Relaxed point defects in YMg15 (P3m1)

Each is one defect in a periodic cell, named by the atoms that it adds and removes. Nearby atoms may have rearranged, and its site needn't be the most stable one. Unless it was free, the lattice is the bulk crystal's, which may come from another functional.

One interstitial H atom (HMg60Y4), relaxed in r2SCAN with the lattice free:
65
Lattice="6.4838 -11.2302 0 0 22.4604 0 0 22.4604 10.3138" pbc="T T T"
Mg 4.86 -2.805 0.028
Mg 0.002 5.61 0.028
Mg 1.628 8.426 0.028
H 0.002 22.461 1.875
Mg 4.954 -0.899 2.573
Mg 3.331 1.922 2.559
Mg 1.699 4.739 2.573
Mg 4.888 4.666 2.577
Mg 3.231 7.392 2.573
Mg 0.002 7.487 2.587
Y 4.776 10.243 2.642
Mg 1.534 10.331 2.573
Mg 0.002 13.129 2.577
Mg 3.157 13.153 2.559
Mg 1.6 15.896 2.577
Mg 4.789 15.969 2.573
Mg 0.002 18.617 2.559
Mg 3.257 18.622 2.573
Y 1.713 21.473 2.642
Y 0.002 24.436 2.642
Mg 1.702 8.469 5.099
Mg 4.786 19.699 5.099
Mg 0.002 27.984 5.099
Mg 4.898 8.311 5.185
Mg 3.164 11.315 5.185
Mg 1.582 14.062 5.212
Mg 4.752 14.065 5.185
Mg 0.002 16.798 5.212
Mg 3.239 16.843 5.17
Mg 1.59 19.542 5.185
Mg 3.324 22.545 5.185
Mg 1.736 25.295 5.185
Mg 4.906 25.292 5.212
Mg 3.249 28.073 5.17
Mg 0.002 33.697 5.17
Mg 0.002 22.461 5.312
Mg 4.698 10.198 7.627
Mg 1.79 21.429 7.627
Mg 0.002 24.525 7.627
Mg 1.63 15.914 7.749
Mg 4.859 15.963 7.729
Mg 3.287 18.686 7.729
Mg 4.914 21.503 7.729
Mg 4.858 27.144 7.749
Mg 1.629 27.193 7.729
Mg 0.002 29.948 7.675
Mg 3.201 29.916 7.729
Mg 1.574 32.733 7.729
Mg 0.002 35.555 7.749
Mg 3.283 13.08 7.774
Mg 0.002 18.762 7.774
Mg 3.205 24.31 7.774
Y 0.002 22.461 10.065
Mg 4.84 14.103 10.284
Mg 3.235 16.841 10.291
Mg 1.667 19.599 10.284
Mg 3.312 22.45 10.284
Mg 1.648 25.333 10.284
Mg 4.902 25.29 10.277
Mg 3.253 28.071 10.291
Mg 4.822 30.83 10.284
Mg 0.002 33.701 10.291
Mg 3.176 33.68 10.284
Mg 1.586 36.52 10.277
Mg 0.002 39.263 10.277
